Relaxed surfaces of YPdCu4 (F-43m)

Miller indices refer to the conventional cell with roughly a = 7.1 Å. A slab's termination, or an adsorbate's site, needn't be the most stable one. Unless it was free, the lattice is the bulk crystal's, which may come from another functional.

A (111) slab (16 Cu, 4 Pd and 4 Y atoms), relaxed in r2SCAN with the first 8 atoms held:
24
Lattice="4.9598 0 0 -2.4799 4.2953 0 0 0 29.9843" pbc="T T F"
Cu 2.48 1.432 12.193
Y 0 2.864 12.712
Cu 1.229 0.71 14.235
Cu 3.731 0.71 14.235
Cu 2.48 2.876 14.235
Pd 0 2.864 15.749
Cu 0 0 16.242
Y 2.48 1.432 16.762
Pd 2.48 1.432 7.946
Cu 0 2.864 8.124
Y 0 0 8.574
Cu 2.48 0.005 10.184
Cu 1.244 2.145 10.184
Cu 3.716 2.145 10.184
Pd 0 0 11.59
Cu 0 1.445 18.286
Cu -1.228 3.573 18.286
Cu 1.228 3.573 18.286
Pd 2.48 1.432 19.788
Cu 0 2.864 20.307
Y 0 0 20.778
Cu 2.48 0.012 22.322
Cu 1.251 2.142 22.322
Cu 3.709 2.142 22.322

A (111) slab (16 Cu, 4 Pd and 4 Y atoms), relaxed in r2SCAN with the first 8 atoms held:
24
Lattice="4.9598 0 0 -2.4799 4.2953 0 0 0 29.9755" pbc="T T F"
Pd 0 0 13.214
Cu 2.48 1.432 13.707
Y 0 2.864 14.226
Cu 1.229 0.71 15.749
Cu 3.731 0.71 15.749
Cu 2.48 2.876 15.749
Pd 0 2.864 17.263
Cu 0 0 17.756
Cu 0 1.416 7.729
Cu -1.254 3.587 7.729
Cu 1.254 3.587 7.729
Pd 2.48 1.432 9.086
Cu 0 2.864 9.679
Y 0 0 10.189
Cu 2.48 0.016 11.701
Cu 1.254 2.139 11.701
Cu 3.706 2.139 11.701
Y 2.48 1.432 18.272
Cu 0 1.437 19.808
Cu -1.236 3.577 19.808
Cu 1.236 3.577 19.808
Pd 2.48 1.432 21.25
Cu 0 2.864 21.78
Y 0 0 22.287

A (311) slab (20 Cu, 5 Pd and 5 Y atoms), relaxed in r2SCAN with the first 11 atoms held:
30
Lattice="4.9598 0 0 -2.4799 8.2248 0 0 0 25.0835" pbc="T T F"
Cu 1.251 2.614 10.831
Cu 3.709 2.614 10.831
Cu 0 6.723 10.813
Pd 2.48 5.234 11.089
Cu 2.48 0.761 11.88
Y 0 4.486 12.675
Cu 2.48 2.984 12.928
Cu -1.251 7.1 12.946
Cu 1.251 7.1 12.946
Pd 0 1.495 13.204
Cu 2.48 5.247 13.995
Cu 0 0.046 7.831
Y 2.48 3.71 8.454
Cu 0 2.218 8.75
Cu -1.233 6.384 8.71
Cu 1.233 6.384 8.71
Pd 2.48 0.749 9.043
Cu 0 4.502 9.688
Y 2.48 8.208 10.587
Y 2.48 0.73 14.721
Cu 1.23 3.372 15.053
Cu 3.729 3.372 15.053
Cu 2.48 7.434 15.065
Pd 0 5.942 15.471
Cu 0 1.504 16.155
Y 2.48 5.206 16.936
Pd 2.48 2.222 17.12
Cu 0 3.663 17.139
Cu -1.198 7.913 17.105
Cu 1.198 7.913 17.105

A (100) slab (32 Cu, 8 Pd and 8 Y atoms), relaxed in r2SCAN:
48
Lattice="7.0142 0 0 0 7.0142 0 0 0 29.3283" pbc="T T F"
Pd 5.261 1.754 8.019
Cu 2.69 0.938 8.567
Cu 0.817 2.569 8.567
Cu 6.076 4.324 8.567
Cu 4.445 6.197 8.567
Y 3.467 3.548 9.343
Y 0.041 6.974 9.343
Cu 4.385 0.878 10.317
Cu 6.136 2.629 10.317
Cu 0.871 4.378 10.256
Cu 2.636 6.143 10.256
Pd 1.754 1.754 11.142
Pd 5.261 5.261 11.142
Cu 6.159 0.855 12.036
Cu 4.362 2.652 12.036
Cu 2.638 4.376 12.026
Cu 0.869 6.145 12.026
Y 3.506 -0.001 12.924
Y 0.001 3.508 12.924
Cu 0.872 0.868 13.779
Cu 2.635 2.639 13.779
Cu 4.376 4.379 13.779
Cu 6.146 6.142 13.779
Pd 5.261 1.754 14.661
Pd 1.754 5.261 14.667
Cu 2.639 0.872 15.55
Cu 0.868 2.635 15.55
Cu 6.142 4.376 15.55
Cu 4.379 6.146 15.55
Y -0.001 0.001 16.404
Y 3.508 3.506 16.404
Cu 4.376 0.869 17.303
Cu 6.145 2.638 17.303
Cu 0.855 4.362 17.292
Cu 2.652 6.159 17.292
Pd 1.754 1.754 18.187
Pd 5.261 5.261 18.187
Cu 2.629 4.385 19.011
Cu 0.878 6.136 19.011
Cu 6.143 0.871 19.072
Cu 4.378 2.636 19.072
Y 3.548 0.041 19.985
Y 6.974 3.467 19.985
Cu 0.938 0.817 20.762
Cu 2.569 2.69 20.762
Cu 4.324 4.445 20.762
Cu 6.197 6.076 20.762
Pd 1.754 5.261 21.31

A (110) slab (40 Cu, 10 Pd and 10 Y atoms), relaxed in r2SCAN:
60
Lattice="7.0142 0 0 0 9.9195 0 0 0 27.721" pbc="T T F"
Cu 2.718 4.951 7.776
Cu 6.09 7.442 7.803
Y 3.593 2.424 8.875
Cu 0.835 3.711 8.881
Cu 0.825 6.159 8.865
Y 3.487 7.509 8.907
Cu 0.812 8.71 8.942
Cu 0.817 1.224 8.958
Pd 5.22 5.051 9.021
Pd 5.361 9.845 9.134
Cu 2.64 0.011 10.109
Cu 6.137 2.499 10.091
Cu 2.633 4.955 10.134
Cu 6.157 7.409 10.173
Pd 1.811 2.493 11.305
Cu 4.366 3.721 11.346
Pd 1.777 7.421 11.312
Y 0.03 0.012 11.439
Cu 4.378 1.228 11.351
Y 7.012 4.942 11.423
Cu 4.354 6.199 11.383
Cu 4.364 8.686 11.391
Cu 2.645 0.008 12.618
Cu 6.128 2.48 12.632
Cu 2.634 4.952 12.604
Cu 6.145 7.436 12.639
Pd 5.247 0.002 13.868
Cu 0.867 1.264 13.863
Y 3.504 2.48 13.86
Cu 0.867 3.695 13.858
Pd 5.247 4.958 13.853
Cu 0.876 6.215 13.858
Y 3.498 7.44 13.86
Cu 0.876 8.665 13.863
Cu 2.634 0.007 15.117
Cu 6.128 2.479 15.089
Cu 2.645 4.951 15.103
Cu 6.145 7.443 15.082
Y 7.012 0.017 16.298
Y 0.03 4.947 16.282
Cu 4.364 6.193 16.33
Cu 4.354 8.681 16.338
Cu 4.366 1.238 16.375
Pd 1.811 2.467 16.416
Cu 4.378 3.732 16.37
Pd 1.777 7.458 16.409
Cu 6.157 7.471 17.548
Cu 2.633 0.005 17.587
Cu 6.137 2.461 17.63
Cu 2.64 4.949 17.612
Pd 5.361 5.034 18.587
Pd 5.22 9.828 18.7
Cu 0.835 1.249 18.84
Y 3.593 2.536 18.846
Cu 0.817 3.736 18.763
Cu 0.812 6.169 18.779
Y 3.487 7.371 18.814
Cu 0.825 8.72 18.856
Cu 2.718 0.009 19.945
Cu 6.09 7.438 19.918

A (211) slab (32 Cu, 8 Pd and 8 Y atoms), relaxed in r2SCAN with the first 18 atoms held:
48
Lattice="4.9598 0 0 0 12.1489 0 0 0 26.0569" pbc="T T F"
Cu 1.229 10.626 11.248
Cu 3.731 10.626 11.248
Cu 2.48 2.527 11.945
Pd 0 1.012 11.958
Y 0 4.05 11.958
Cu 0 8.619 11.958
Cu 1.251 6.576 12.68
Cu 3.709 6.576 12.68
Y 2.48 0 13.39
Cu 2.48 4.569 13.39
Pd 2.48 9.112 13.39
Cu 0 10.626 13.377
Cu 1.229 2.527 14.112
Cu 3.731 2.527 14.112
Cu 0 0.519 14.821
Pd 0 5.062 14.821
Cu 2.48 6.576 14.809
Y 0 8.099 14.821
Cu 0 2.489 7.699
Y 2.48 4.088 7.663
Cu 2.48 8.623 7.841
Pd 2.48 1.201 7.937
Cu 1.227 6.625 8.387
Cu 3.733 6.625 8.387
Cu 0 4.589 9.026
Y 0 12.058 8.997
Cu 2.48 10.613 9.095
Pd 0 9.05 9.171
Cu 1.239 2.534 9.835
Cu 3.721 2.534 9.835
Cu 2.48 0.505 10.517
Pd 2.48 5.016 10.451
Cu 0 6.546 10.525
Y 2.48 8.081 10.552
Cu 1.252 10.637 15.54
Cu 3.708 10.637 15.54
Cu 0 2.478 16.242
Y 2.48 4.069 16.201
Cu 2.48 8.591 16.328
Pd 2.48 0.942 16.385
Cu 1.216 6.626 17.015
Cu 3.744 6.626 17.015
Pd 0 9.176 17.406
Cu 0 4.582 17.643
Cu 2.48 10.561 17.647
Y 0 12.098 17.706
Cu 1.272 2.563 18.297
Cu 3.688 2.563 18.297

A (331) slab (28 Cu, 7 Pd and 7 Y atoms), relaxed in r2SCAN with the first 14 atoms held:
42
Lattice="4.9598 0 0 2.4799 10.8096 0 0 0 25.9729" pbc="T T F"
Pd 2.48 2.845 11.484
Cu 2.48 7.406 11.694
Y 4.96 1.138 11.886
Cu 4.96 3.987 12.477
Cu 3.709 9.38 12.491
Cu 6.21 9.38 12.491
Pd 4.96 6.827 13.093
Cu 2.48 0.579 13.303
Y 2.48 5.12 13.495
Cu 1.251 2.553 14.101
Cu 3.709 2.553 14.101
Cu 2.48 7.97 14.087
Pd 0 0 14.702
Cu 4.96 4.561 14.912
Cu 4.96 2.928 7.734
Cu 3.738 8.197 7.818
Cu 6.181 8.197 7.818
Pd 4.96 5.726 8.483
Cu 4.96 10.196 8.499
Y 2.48 4.06 8.638
Cu 1.235 1.384 9.214
Cu 3.725 1.384 9.214
Cu 2.48 6.81 9.285
Pd 2.48 9.699 9.81
Cu 4.96 3.408 10.073
Y 4.96 7.984 10.333
Cu 2.48 0.034 10.862
Cu 1.238 5.378 10.896
Cu 3.722 5.378 10.896
Y 4.96 9.11 15.053
Cu 2.48 1.136 15.706
Cu 3.715 6.534 15.681
Cu 6.205 6.534 15.681
Pd 2.48 4.036 16.4
Cu 2.48 8.544 16.569
Y 4.96 2.335 16.719
Cu 4.96 5.159 17.268
Cu 3.737 10.458 17.361
Cu 6.182 10.458 17.361
Pd 4.96 7.898 17.627
Cu 2.48 1.765 17.995
Y 2.48 6.207 18.216
